Relaxed surfaces of V9B16Hg2 (P-3m1)

Miller indices refer to the conventional cell with roughly a = 3.0 Å, c = 31.4 Å. A slab's termination, or an adsorbate's site, needn't be the most stable one. Unless it was free, the lattice is the bulk crystal's, which may come from another functional.

A (0001) slab (16 B, 2 Hg and 9 V atoms), relaxed in r2SCAN:
27
Lattice="2.9957 0 0 -1.4978 2.5943 0 0 0 42.949" pbc="T T F"
Hg 1.498 0.865 7.268
V 0 0 9.568
B 1.498 0.865 10.906
B 0 1.73 10.907
V 0 0 12.453
B 1.498 0.865 13.94
B 0 1.73 13.944
V 0 0 15.464
B 1.498 0.865 16.96
B 0 1.73 16.96
V 0 0 18.468
B 1.498 0.865 19.97
B 0 1.73 19.97
V 0 0 21.475
B 1.498 0.865 22.979
B 0 1.73 22.979
V 0 0 24.481
B 1.498 0.865 25.99
B 0 1.73 25.989
V 0 0 27.485
B 1.498 0.865 29.005
B 0 1.73 29.009
V 0 0 30.496
B 1.498 0.865 32.042
B 0 1.73 32.044
V 0 0 33.381
Hg 0 1.73 35.681

A (01-15) slab (80 B, 10 Hg and 45 V atoms), relaxed in r2SCAN:
135
Lattice="2.9957 0 0 -1.4978 33.7439 0 0 0 26.4517" pbc="T T F"
V 0 2.989 7.505
B 1.498 4.552 7.561
V 1.498 9.519 7.569
B 0 11.073 7.627
B 0 25.271 7.577
B 1.498 31.875 7.615
Hg 0 18.343 7.727
Hg 1.498 15.424 8.033
B 1.498 25.545 8.033
B 0 5.026 8.138
B 0 32.131 8.071
B 1.498 11.557 8.195
V 1.498 20.749 8.422
B 0 22.287 8.486
V 0 27.224 8.546
V 0 0.019 8.609
B 1.498 1.747 8.569
B 1.498 28.861 8.626
V 1.498 6.577 8.681
B 0 8.303 8.651
V 0 13.089 8.664
B 1.498 22.722 9.182
B 0 29.286 9.245
B 0 2.071 9.437
B 1.498 8.655 9.52
V 0 24.394 9.558
V 1.498 30.952 9.619
V 1.498 3.803 9.728
B 1.498 26.113 9.749
V 0 10.37 9.789
B 0 32.693 9.799
B 0 5.535 9.901
B 1.498 12.131 9.928
Hg 1.498 19.073 10.601
V 0 21.663 10.577
B 0 26.432 10.561
B 1.498 33.017 10.615
B 1.498 5.859 10.715
Hg 0 16.397 10.731
B 0 12.437 10.752
V 1.498 28.169 10.822
V 1.498 1.016 10.859
V 0 7.578 10.915
B 1.498 23.257 10.892
B 0 29.877 10.947
V 1.498 14.021 11.003
B 0 2.734 11.057
B 1.498 9.321 11.129
B 0 23.597 11.698
B 1.498 30.216 11.746
B 1.498 3.064 11.855
B 0 9.644 11.924
V 1.498 25.353 11.939
V 0 31.936 11.986
V 0 4.794 12.084
V 1.498 11.383 12.141
B 0 27.082 12.156
B 1.498 33.674 12.209
B 1.498 6.528 12.306
B 0 13.14 12.344
B 1.498 27.414 12.94
B 1.498 0.258 13.001
V 1.498 22.675 13.034
B 0 6.857 13.099
B 1.498 13.479 13.141
Hg 0 20.248 13.115
V 0 1.995 13.226
V 0 29.157 13.151
V 1.498 8.576 13.3
Hg 1.498 17.485 13.336
B 0 24.254 13.31
V 0 15.058 13.418
B 1.498 30.876 13.353
B 1.498 3.731 13.45
B 0 10.319 13.512
B 1.498 24.594 14.108
B 0 31.205 14.146
B 0 4.059 14.243
B 1.498 10.651 14.296
V 0 26.35 14.31
V 1.498 32.939 14.368
V 1.498 5.797 14.466
V 0 12.38 14.513
B 1.498 28.09 14.528
B 1.498 0.925 14.597
B 0 7.517 14.705
B 1.498 14.136 14.754
B 0 28.412 15.323
B 0 1.255 15.395
V 0 23.712 15.448
B 1.498 7.856 15.504
V 1.498 30.155 15.536
V 1.498 2.974 15.592
V 0 9.564 15.629
B 0 14.476 15.56
Hg 1.498 21.337 15.72
B 1.498 25.296 15.7
B 0 31.874 15.737
B 0 4.716 15.837
B 1.498 11.301 15.89
V 1.498 16.07 15.875
Hg 0 18.66 15.851
B 0 25.603 16.524
B 1.498 32.199 16.55
V 1.498 0.186 16.724
B 1.498 5.04 16.652
B 0 11.62 16.703
V 1.498 27.363 16.663
V 0 6.781 16.833
V 1.498 13.339 16.893
B 0 29.078 16.932
B 0 1.918 17.015
B 1.498 8.447 17.207
B 0 15.011 17.27
V 0 3.97 17.843
B 0 8.872 17.826
V 1.498 24.644 17.788
B 1.498 29.43 17.801
V 0 31.156 17.771
B 1.498 2.243 17.883
V 1.498 10.51 17.905
B 1.498 15.446 17.966
V 0 16.984 18.03
B 0 26.177 18.257
B 1.498 32.707 18.314
B 1.498 5.603 18.381
B 0 12.188 18.419
Hg 0 22.309 18.419
Hg 1.498 19.39 18.725
B 0 5.858 18.837
B 1.498 26.66 18.824
V 0 1 18.946
B 1.498 12.462 18.874
V 0 28.214 18.883
B 0 33.181 18.891

A (10-15) slab (80 B, 10 Hg and 45 V atoms), relaxed in r2SCAN with the first 48 atoms held:
135
Lattice="2.9957 0 0 1.4978 33.7439 0 0 0 26.4559" pbc="T T F"
V 2.996 0.781 11.051
V 2.996 27.976 11.135
B 2.996 5.622 11.193
V 1.498 21.424 11.216
B 2.996 32.805 11.272
Hg 1.498 12.771 11.36
B 2.996 19.67 11.423
B 1.498 26.253 11.354
B 1.498 5.287 11.991
V 1.498 9.994 12.077
B 1.498 32.472 12.07
V 2.996 3.553 12.205
B 1.498 19.337 12.221
B 2.996 25.922 12.153
V 2.996 30.752 12.29
B 1.498 1.838 12.428
B 2.996 8.423 12.36
V 1.498 24.207 12.375
V 2.996 17.766 12.503
B 1.498 29.032 12.511
B 2.996 22.473 12.59
B 2.996 1.507 13.227
B 1.498 8.09 13.158
Hg 2.996 14.989 13.22
B 2.996 28.699 13.309
V 2.996 6.336 13.364
B 1.498 22.138 13.387
V 2.996 33.528 13.446
V 1.498 26.979 13.53
B 1.498 4.624 13.588
V 2.996 20.427 13.611
B 2.996 25.256 13.749
B 1.498 31.808 13.667
Hg 2.996 11.774 13.755
B 1.498 18.673 13.818
B 2.996 4.29 14.386
V 2.996 8.997 14.472
B 1.498 24.925 14.548
B 2.996 31.475 14.465
V 1.498 2.555 14.6
B 2.996 18.339 14.616
V 1.498 29.755 14.685
B 2.996 0.841 14.823
B 1.498 7.426 14.755
V 2.996 23.21 14.77
V 1.498 16.768 14.898
B 2.996 28.034 14.906
B 1.498 21.475 14.985
B 2.996 0.588 7.362
B 2.996 27.809 7.436
B 1.498 21.414 7.509
V 2.996 5.377 7.63
B 2.996 10.356 7.592
B 1.498 3.843 7.656
V 2.996 20.005 7.717
V 1.498 26.251 7.737
B 1.498 31.087 7.727
V 2.996 32.766 7.652
B 2.996 24.572 7.822
V 1.498 11.943 7.866
Hg 2.996 17.254 8.004
B 1.498 9.838 8.135
B 2.996 3.353 8.253
B 2.996 30.593 8.288
B 1.498 24.075 8.377
Hg 2.996 14.249 8.47
V 1.498 1.694 8.649
B 1.498 6.604 8.711
V 2.996 8.335 8.708
V 1.498 28.948 8.707
V 2.996 22.475 8.837
B 2.996 0.02 8.941
B 2.996 27.249 9.022
B 1.498 20.75 9.073
B 2.996 6.262 9.573
V 2.996 11.058 9.629
B 2.996 33.423 9.715
V 1.498 4.542 9.844
B 2.996 20.364 9.848
B 1.498 26.897 9.795
V 1.498 31.731 9.94
B 2.996 2.814 9.987
B 1.498 9.391 9.963
V 2.996 25.204 10.029
V 1.498 18.795 10.075
B 2.996 30.021 10.053
B 1.498 23.505 10.163
Hg 1.498 16.022 10.68
B 1.498 2.495 10.814
B 2.996 9.082 10.758
B 1.498 29.689 10.889
V 1.498 7.337 10.966
B 2.996 23.155 10.986
B 1.498 0.495 15.639
B 2.996 7.091 15.587
V 1.498 5.349 15.704
B 2.996 21.163 15.825
B 1.498 27.707 15.755
V 1.498 32.538 15.789
V 2.996 25.998 15.873
B 2.996 3.627 15.974
Hg 1.498 13.934 15.988
V 1.498 19.451 15.97
B 2.996 30.834 16.024
B 1.498 24.303 16.105
Hg 1.498 10.837 16.207
B 2.996 17.708 16.202
B 1.498 3.296 16.786
B 1.498 30.485 16.796
V 1.498 8.012 16.874
B 2.996 23.955 16.874
V 2.996 1.54 16.979
B 1.498 17.424 16.976
V 2.996 28.782 17.104
V 1.498 22.27 17.178
B 2.996 6.497 17.339
B 2.996 33.622 17.355
V 2.996 15.914 17.514
B 1.498 27.134 17.52
B 2.996 20.618 17.577
B 1.498 6.04 17.891
V 2.996 4.388 17.983
B 1.498 33.18 17.998
B 1.498 20.153 18.149
B 2.996 26.64 18.083
V 2.996 31.483 18.08
V 1.498 24.959 18.163
V 2.996 18.503 18.261
B 1.498 29.922 18.38
B 1.498 2.729 18.505
B 2.996 23.395 18.457
B 1.498 16.917 18.597
Hg 2.996 9.644 18.696
Hg 2.996 13.22 18.876
B 2.996 2.45 18.955

A (01-14) slab (80 B, 10 Hg and 45 V atoms), relaxed in r2SCAN with the first 48 atoms held:
135
Lattice="2.9957 0 0 0 32.834 0 0 0 26.7362" pbc="T T F"
Hg 1.498 13.74 11.213
Hg 0 16.634 11.16
V 1.498 19.078 11.258
B 1.498 30.041 11.252
V 1.498 2.033 11.467
B 1.498 23.777 11.515
B 1.498 6.869 11.679
B 0 20.625 11.654
B 0 3.734 11.812
V 0 25.493 11.855
V 0 8.561 12.027
B 0 30.314 12.072
B 1.498 27.186 12.203
B 1.498 10.297 12.36
V 1.498 32.014 12.417
B 1.498 20.898 12.475
B 1.498 4.008 12.632
B 0 0.88 12.762
V 0 22.633 12.808
V 0 5.701 12.979
B 0 27.46 13.023
B 0 10.569 13.181
B 1.498 24.325 13.156
B 1.498 7.417 13.319
V 1.498 29.161 13.368
B 1.498 1.153 13.583
V 1.498 12.116 13.577
Hg 1.498 17.454 13.622
Hg 0 14.56 13.674
V 0 19.898 13.719
B 0 30.861 13.713
V 0 2.853 13.928
B 0 24.597 13.977
B 0 7.689 14.14
B 1.498 21.445 14.115
B 1.498 4.554 14.273
V 1.498 26.313 14.316
V 1.498 9.381 14.488
B 1.498 31.134 14.533
B 0 28.006 14.664
B 0 11.117 14.821
V 0 0 14.879
B 0 21.717 14.936
B 0 4.828 15.093
B 1.498 1.7 15.224
V 1.498 23.453 15.269
V 1.498 6.521 15.441
B 1.498 28.28 15.484
B 1.498 25.698 7.492
B 1.498 8.705 7.641
B 1.498 19.448 7.606
V 1.498 30.539 7.713
B 1.498 2.499 7.801
B 0 32.073 7.859
V 0 21.021 8.034
B 0 25.931 7.966
B 0 8.992 8.104
V 0 4.034 8.206
Hg 1.498 15.873 8.311
B 1.498 22.676 8.262
B 1.498 5.713 8.418
Hg 0 12.973 8.479
B 1.498 32.518 8.487
V 0 18.363 8.623
V 1.498 27.521 8.61
V 1.498 10.521 8.684
B 0 29.235 8.694
B 0 23.036 8.94
V 0 1.296 9.013
B 0 6.101 9.093
B 1.498 19.858 9.24
B 1.498 2.943 9.419
V 1.498 24.664 9.423
V 1.498 7.728 9.591
B 1.498 29.506 9.583
B 0 26.379 9.728
B 0 9.481 9.873
B 0 20.095 10.031
V 0 31.211 9.986
B 0 3.225 10.216
B 1.498 0.084 10.26
V 1.498 21.815 10.387
V 1.498 4.901 10.573
B 1.498 26.647 10.563
B 1.498 9.742 10.707
B 0 23.502 10.683
B 0 6.592 10.841
V 0 28.359 10.931
B 0 0.342 11.106
V 0 11.309 11.127
B 1.498 11.408 15.649
B 0 25.151 15.621
B 0 8.219 15.796
V 0 29.972 15.805
B 0 1.98 16.064
Hg 1.498 15.665 16.145
V 0 13.03 16.244
V 1.498 20.713 16.19
B 1.498 31.681 16.174
V 1.498 3.663 16.334
Hg 0 18.347 16.365
B 1.498 25.417 16.46
B 1.498 8.479 16.642
B 0 22.253 16.553
B 0 5.336 16.688
V 0 27.119 16.744
V 0 10.175 16.91
B 0 31.951 17.011
B 1.498 28.823 17.15
V 1.498 0.846 17.321
B 1.498 11.821 17.343
B 1.498 22.55 17.346
B 1.498 5.617 17.484
V 0 24.234 17.694
B 0 2.462 17.818
V 0 7.255 17.887
B 0 29.097 18.039
V 1.498 13.805 18.146
V 1.498 30.81 18.125
B 1.498 25.819 18.242
B 0 12.13 18.26
B 1.498 8.869 18.419
B 1.498 2.854 18.489
V 0 4.527 18.699
V 0 21.664 18.66
B 0 32.402 18.776
B 1.498 23.089 18.946
B 0 26.263 18.869
V 1.498 27.794 19.018
B 1.498 6.066 19.1
B 0 9.31 19.055
Hg 0 16.17 19.082
Hg 1.498 19.275 19.142
V 1.498 10.833 19.21
B 1.498 32.625 19.252

A (10-15) slab (80 B, 10 Hg and 45 V atoms), relaxed in r2SCAN with the first 47 atoms held:
135
Lattice="2.9957 0 0 1.4978 33.7439 0 0 0 26.4517" pbc="T T F"
V 1.498 14.774 11.044
B 1.498 19.481 11.13
B 2.996 26.04 11.051
B 2.996 5.098 11.698
Hg 1.498 11.997 11.761
B 1.498 25.707 11.849
B 2.996 32.259 11.767
V 1.498 3.344 11.905
B 2.996 19.146 11.928
V 1.498 30.536 11.987
B 2.996 1.632 12.129
V 2.996 23.987 12.07
V 1.498 17.435 12.152
B 2.996 28.816 12.207
Hg 1.498 8.782 12.296
B 1.498 22.264 12.289
B 2.996 15.681 12.358
B 1.498 1.298 12.926
V 1.498 6.005 13.013
B 1.498 28.483 13.005
B 2.996 21.933 13.088
V 1.498 33.307 13.141
B 1.498 15.347 13.156
V 2.996 26.763 13.226
B 2.996 4.434 13.295
V 1.498 20.218 13.311
V 2.996 13.776 13.439
B 1.498 25.042 13.446
B 2.996 31.593 13.364
B 2.996 18.483 13.525
B 1.498 4.1 14.093
Hg 2.996 10.999 14.156
B 2.996 24.71 14.244
B 1.498 31.261 14.162
V 2.996 2.347 14.3
B 1.498 18.149 14.323
V 2.996 29.538 14.382
B 1.498 0.635 14.524
V 2.996 16.437 14.547
V 1.498 22.99 14.465
B 1.498 27.818 14.602
Hg 2.996 7.785 14.691
B 2.996 21.267 14.684
B 1.498 14.684 14.753
B 2.996 0.301 15.321
V 2.996 5.008 15.408
B 2.996 27.486 15.4
Hg 1.498 9.263 6.224
B 2.996 3.423 7.547
B 1.498 24.229 7.548
V 2.996 25.789 7.491
B 2.996 17.731 7.627
V 1.498 19.295 7.567
B 2.996 30.627 7.612
B 1.498 3.147 7.996
B 2.996 23.756 8.126
B 1.498 30.362 8.065
B 1.498 17.255 8.193
V 2.996 1.48 8.527
B 2.996 6.374 8.497
B 2.996 20.494 8.649
B 1.498 27.02 8.561
V 2.996 28.738 8.602
B 2.996 33.587 8.618
V 1.498 7.957 8.709
V 2.996 15.776 8.713
V 1.498 22.206 8.668
Hg 2.996 13.088 9.074
B 1.498 5.918 9.158
B 1.498 33.174 9.246
B 2.996 26.695 9.429
V 2.996 4.306 9.547
B 1.498 20.14 9.521
Hg 2.996 10.182 9.559
V 2.996 31.524 9.628
B 1.498 2.586 9.724
V 1.498 24.975 9.718
V 2.996 18.434 9.796
B 1.498 29.797 9.798
B 1.498 16.692 9.949
B 2.996 23.248 9.889
B 2.996 2.268 10.537
V 2.996 7.066 10.553
B 2.996 29.472 10.613
B 1.498 22.927 10.701
V 1.498 0.545 10.809
B 2.996 16.368 10.78
B 1.498 5.417 10.894
V 2.996 21.215 10.91
V 1.498 27.743 10.854
B 1.498 32.588 10.953
B 1.498 20.937 15.498
V 2.996 32.31 15.541
B 2.996 14.364 15.557
V 2.996 19.236 15.643
V 1.498 25.783 15.598
B 1.498 3.414 15.672
B 2.996 24.054 15.838
B 1.498 30.599 15.75
V 1.498 12.715 15.898
B 1.498 17.513 15.914
B 2.996 3.089 16.503
B 2.996 30.277 16.563
V 1.498 1.348 16.656
B 2.996 17.196 16.728
B 1.498 23.729 16.654
V 1.498 28.551 16.734
V 2.996 22.001 16.824
Hg 1.498 9.6 16.893
V 1.498 15.475 16.905
B 1.498 33.385 16.931
B 2.996 26.831 17.023
B 1.498 20.352 17.206
B 2.996 13.864 17.293
Hg 1.498 6.693 17.378
V 1.498 4.006 17.738
V 2.996 11.825 17.743
B 2.996 19.938 17.833
V 2.996 24.788 17.85
V 1.498 31.32 17.783
B 2.996 33.032 17.802
V 1.498 18.301 17.924
B 1.498 26.505 17.891
B 1.498 13.407 17.955
B 2.996 2.526 18.259
B 2.996 29.77 18.326
B 1.498 23.163 18.386
B 2.996 16.634 18.455
B 1.498 2.051 18.824
B 2.996 22.899 18.839
V 2.996 0.486 18.885
B 1.498 16.358 18.905
B 1.498 29.296 18.904
V 2.996 27.737 18.96
Hg 2.996 10.518 20.228

A (10-14) slab (80 B, 10 Hg and 45 V atoms), relaxed in r2SCAN with the first 49 atoms held:
135
Lattice="2.9957 0 0 0 32.834 0 0 0 26.7368" pbc="T T F"
V 1.498 7.742 11.298
Hg 1.498 13.194 11.291
B 1.498 29.494 11.252
B 1.498 2.915 11.513
V 1.498 24.673 11.469
B 0 6.051 11.646
B 1.498 19.804 11.67
B 0 22.959 11.81
V 0 1.213 11.857
V 0 18.258 12.067
B 0 29.221 12.073
V 1.498 10.476 12.209
B 1.498 32.347 12.203
V 1.498 27.522 12.418
B 1.498 5.775 12.466
B 0 8.93 12.605
B 1.498 22.683 12.629
V 0 4.061 12.806
B 0 25.819 12.762
Hg 0 15.541 12.984
V 0 20.993 12.978
B 0 32.074 13.023
B 1.498 2.367 13.153
B 1.498 19.259 13.312
B 1.498 8.656 13.425
V 1.498 30.374 13.368
B 1.498 25.547 13.583
B 0 28.674 13.714
V 0 6.922 13.759
Hg 0 12.374 13.752
V 0 23.853 13.931
B 0 2.095 13.974
B 1.498 5.231 14.107
B 0 18.984 14.132
V 1.498 0.393 14.319
B 1.498 22.139 14.271
V 1.498 17.438 14.528
B 1.498 28.401 14.534
V 0 9.656 14.67
B 0 31.527 14.664
B 0 4.956 14.927
V 0 26.702 14.879
B 1.498 8.11 15.067
B 0 21.863 15.091
B 1.498 24.999 15.224
V 1.498 3.241 15.268
Hg 1.498 14.721 15.446
V 1.498 20.173 15.439
B 1.498 31.254 15.484
B 1.498 1.006 7.485
B 1.498 7.276 7.632
B 0 10.534 7.67
Hg 0 17.642 7.707
V 1.498 29.003 7.715
V 1.498 12.116 7.829
B 1.498 24.24 7.809
B 0 27.468 7.859
B 0 0.783 7.962
V 0 5.755 8.038
V 0 22.719 8.204
B 1.498 4.076 8.251
B 1.498 10.048 8.272
B 1.498 21.033 8.401
Hg 0 14.408 8.459
B 1.498 27.024 8.486
V 1.498 32.023 8.61
B 0 30.307 8.696
B 0 3.685 8.92
V 0 8.493 8.855
B 0 20.607 8.999
V 0 25.425 9.023
B 1.498 6.851 9.258
V 1.498 2.061 9.413
B 1.498 23.775 9.424
V 1.498 19.155 9.575
B 1.498 30.035 9.584
B 0 0.331 9.724
V 0 11.337 9.668
B 0 6.562 10.049
V 0 28.331 9.988
B 1.498 9.719 10.108
B 0 23.485 10.219
B 1.498 26.625 10.264
V 1.498 4.878 10.404
Hg 1.498 16.383 10.379
B 1.498 0.061 10.561
V 1.498 21.816 10.568
B 0 3.2 10.673
B 0 20.101 10.815
B 0 9.47 10.941
V 0 31.181 10.93
B 0 26.364 11.109
B 0 1.55 15.628
B 0 18.444 15.796
V 0 29.567 15.807
B 0 7.814 15.921
B 0 24.715 16.064
V 1.498 6.098 16.169
B 1.498 27.853 16.175
V 1.498 23.036 16.333
Hg 1.498 11.531 16.358
B 1.498 1.289 16.472
B 0 4.429 16.517
B 1.498 18.195 16.629
B 0 21.352 16.688
V 0 32.418 16.749
B 0 27.583 17.012
V 0 16.577 17.069
V 1.498 8.759 17.161
B 1.498 30.713 17.152
B 1.498 4.14 17.313
V 1.498 25.853 17.324
B 1.498 21.063 17.479
V 0 2.49 17.714
B 0 7.307 17.737
B 0 24.229 17.817
V 0 19.422 17.882
B 0 30.441 18.04
V 1.498 28.725 18.127
B 1.498 0.89 18.251
B 1.498 6.881 18.336
Hg 0 13.507 18.278
V 0 5.195 18.533
B 1.498 17.866 18.465
B 1.498 23.839 18.486
V 0 22.16 18.698
B 0 27.131 18.774
B 0 0.446 18.878
B 1.498 3.674 18.928
V 1.498 15.798 18.908
Hg 0 10.272 19.029
V 1.498 31.745 19.021
B 0 17.38 19.067
B 1.498 20.638 19.105
B 1.498 26.908 19.251

A (01-13) slab (80 B, 10 Hg and 45 V atoms), relaxed in r2SCAN with the first 48 atoms held:
135
Lattice="2.9957 0 0 -1.4978 32.1086 0 0 0 27.0018" pbc="T T F"
B 0 23.757 11.257
V 0 8.755 11.44
B 1.498 26.893 11.365
V 1.498 19.299 11.48
B 0 1.04 11.585
B 1.498 4.169 11.695
V 0 28.563 11.839
B 1.498 10.459 11.906
B 0 20.812 11.993
B 1.498 23.965 12.097
V 0 5.83 12.171
B 1.498 30.231 12.314
B 1.498 1.249 12.424
B 1.498 7.515 12.641
V 0 25.65 12.567
B 0 10.668 12.745
B 1.498 21.02 12.832
V 0 2.917 12.899
B 1.498 27.311 13.043
B 0 30.44 13.153
V 1.498 12.18 13.258
V 0 22.725 13.298
B 1.498 4.587 13.373
B 0 7.723 13.481
Hg 0 14.61 13.543
V 0 0 13.628
Hg 1.498 17.499 13.712
B 1.498 24.386 13.774
B 0 27.522 13.882
V 1.498 9.384 13.957
V 0 19.928 13.997
B 1.498 1.668 14.102
B 0 4.798 14.212
B 0 11.088 14.423
V 1.498 29.191 14.356
B 1.498 21.441 14.51
B 0 24.593 14.614
V 1.498 6.459 14.688
B 0 30.86 14.831
B 0 1.878 14.941
V 1.498 26.279 15.084
B 0 8.144 15.158
B 1.498 11.297 15.262
B 0 21.649 15.349
V 1.498 3.546 15.416
B 0 27.94 15.56
B 1.498 31.069 15.67
V 0 12.809 15.775
B 1.498 0.12 7.509
B 1.498 29.064 7.479
B 1.498 6.307 7.808
B 0 9.457 7.819
V 0 24.505 7.762
B 1.498 19.939 7.854
V 0 1.621 8.021
Hg 0 13.316 7.977
B 1.498 26.029 8.038
B 0 29.269 7.952
Hg 1.498 16.317 8.091
V 1.498 10.866 8.239
B 0 6.513 8.292
B 1.498 3.272 8.353
V 0 21.43 8.394
V 1.498 30.944 8.597
B 1.498 23.162 8.654
V 0 18.764 8.781
B 0 26.354 8.761
V 1.498 8.191 8.928
B 1.498 0.451 9.148
B 0 3.602 9.061
V 1.498 27.943 9.377
B 0 9.846 9.452
B 1.498 20.209 9.519
B 0 23.345 9.56
V 1.498 5.181 9.694
B 0 29.616 9.746
B 0 0.649 9.954
B 0 6.877 10.08
V 1.498 25.019 10.09
B 1.498 10.054 10.26
B 0 20.388 10.329
V 1.498 2.301 10.443
B 0 26.688 10.52
B 1.498 29.827 10.613
V 0 11.587 10.735
B 0 3.953 10.842
Hg 1.498 14.001 10.81
V 1.498 22.092 10.777
B 1.498 7.094 10.941
Hg 0 16.794 10.977
V 0 31.483 11.126
V 1.498 23.344 15.808
B 0 5.206 15.905
B 1.498 8.343 15.997
V 1.498 0.617 16.134
Hg 1.498 15.312 16.28
B 0 25.008 16.31
Hg 0 18.102 16.442
B 1.498 28.155 16.407
V 0 10.01 16.476
V 1.498 20.514 16.517
B 0 2.272 16.581
B 1.498 5.403 16.766
V 0 29.836 16.842
B 1.498 11.717 16.926
B 0 22.05 16.994
V 0 7.085 17.168
B 1.498 25.225 17.17
B 1.498 2.496 17.397
B 1.498 31.503 17.371
V 0 26.905 17.546
B 1.498 8.754 17.696
B 0 11.896 17.735
B 1.498 22.256 17.802
V 0 4.119 17.909
B 1.498 28.498 18.169
V 0 23.911 18.322
B 0 31.704 18.289
V 0 1.352 18.541
V 1.498 13.34 18.476
B 1.498 5.676 18.57
B 0 8.939 18.599
V 1.498 10.68 18.861
B 0 28.827 18.892
B 1.498 2.811 19.045
V 0 21.234 19.012
B 1.498 25.586 18.956
B 0 6.072 19.227
Hg 0 15.788 19.162
V 1.498 30.355 19.163
Hg 1.498 18.783 19.271
B 0 12.167 19.401
B 1.498 22.644 19.434
B 0 25.793 19.435
V 1.498 7.588 19.486

A (01-13) slab (80 B, 10 Hg and 45 V atoms), relaxed in r2SCAN with the first 48 atoms held:
135
Lattice="2.9957 0 0 -1.4978 32.1086 0 0 0 27.0412" pbc="T T F"
V 0 0 11.328
Hg 1.498 17.499 11.412
B 1.498 24.386 11.474
B 0 27.522 11.582
V 1.498 9.384 11.657
V 0 19.928 11.697
B 1.498 1.668 11.802
B 0 4.798 11.912
B 0 11.088 12.123
V 1.498 29.191 12.057
B 1.498 21.441 12.21
B 0 24.593 12.314
V 1.498 6.459 12.388
B 0 30.86 12.531
B 0 1.878 12.641
V 1.498 26.279 12.784
B 0 8.144 12.858
B 1.498 11.297 12.962
B 0 21.649 13.05
V 1.498 3.546 13.116
B 0 27.94 13.261
B 1.498 31.069 13.37
V 0 12.809 13.476
V 1.498 23.354 13.515
B 0 5.216 13.59
B 1.498 8.352 13.698
V 1.498 0.629 13.845
Hg 1.498 15.239 13.76
Hg 0 18.128 13.929
B 0 25.015 13.991
B 1.498 28.15 14.099
V 0 10.013 14.174
V 1.498 20.557 14.214
B 0 2.297 14.319
B 1.498 5.427 14.429
B 1.498 11.717 14.64
V 0 29.82 14.573
B 0 22.07 14.727
B 1.498 25.222 14.831
V 0 7.088 14.905
B 1.498 31.488 15.048
B 1.498 2.507 15.158
V 0 26.907 15.301
B 1.498 8.773 15.375
B 0 11.926 15.479
V 0 4.175 15.633
B 1.498 22.278 15.567
B 1.498 28.569 15.778
B 0 23.44 7.393
V 1.498 5.318 7.584
B 0 0.744 7.712
B 0 29.681 7.685
B 0 6.833 7.847
V 1.498 24.95 7.901
B 1.498 10.048 8.019
B 0 20.539 8.035
V 1.498 2.204 8.212
Hg 1.498 13.898 8.228
B 0 26.604 8.24
B 1.498 29.873 8.169
V 0 11.447 8.426
B 0 3.964 8.454
B 1.498 7.234 8.505
Hg 0 16.947 8.475
V 1.498 22.168 8.526
V 0 31.54 8.817
B 1.498 26.945 8.943
V 1.498 19.425 8.95
B 0 23.763 9.035
V 0 8.793 9.17
B 0 1.067 9.353
B 1.498 4.161 9.37
V 0 28.533 9.566
B 1.498 10.446 9.659
B 0 20.86 9.696
B 1.498 23.984 9.846
V 0 5.823 9.9
B 1.498 30.228 9.959
B 1.498 1.274 10.16
B 1.498 7.515 10.311
V 0 25.648 10.321
B 0 10.685 10.471
B 1.498 21.012 10.53
V 0 2.936 10.612
B 1.498 27.3 10.726
B 0 30.444 10.824
V 1.498 12.2 10.952
Hg 0 14.633 11.026
V 0 22.718 11.026
B 1.498 4.592 11.069
B 0 7.718 11.17
B 0 31.689 15.891
V 1.498 13.466 16.032
V 0 23.983 16.006
B 1.498 5.835 16.132
B 0 8.982 16.223
V 0 1.236 16.349
Hg 0 15.958 16.512
B 1.498 25.638 16.469
V 1.498 10.64 16.653
Hg 1.498 18.777 16.673
B 0 28.766 16.654
B 1.498 2.901 16.8
V 0 21.21 16.773
B 0 6.049 16.996
B 0 12.334 17.148
V 1.498 30.458 17.062
B 1.498 22.73 17.232
B 0 25.842 17.298
V 1.498 7.724 17.375
B 1.498 0.012 17.591
B 0 3.106 17.608
V 1.498 27.464 17.822
B 0 9.31 17.996
B 1.498 12.501 17.962
B 0 22.994 18.049
V 1.498 4.739 18.142
B 0 0.209 18.508
V 1.498 24.673 18.491
B 0 29.051 18.457
V 1.498 1.968 18.748
B 1.498 9.614 18.702
V 0 13.925 18.726
B 0 6.402 18.789
B 0 26.247 18.923
V 0 11.237 19.066
B 1.498 29.452 19.119
B 0 3.43 19.248
B 1.498 6.608 19.268
V 1.498 22 19.285
Hg 1.498 16.391 19.385
V 0 30.964 19.377
Hg 0 19.532 19.51
B 1.498 12.758 19.631
B 0 23.388 19.693
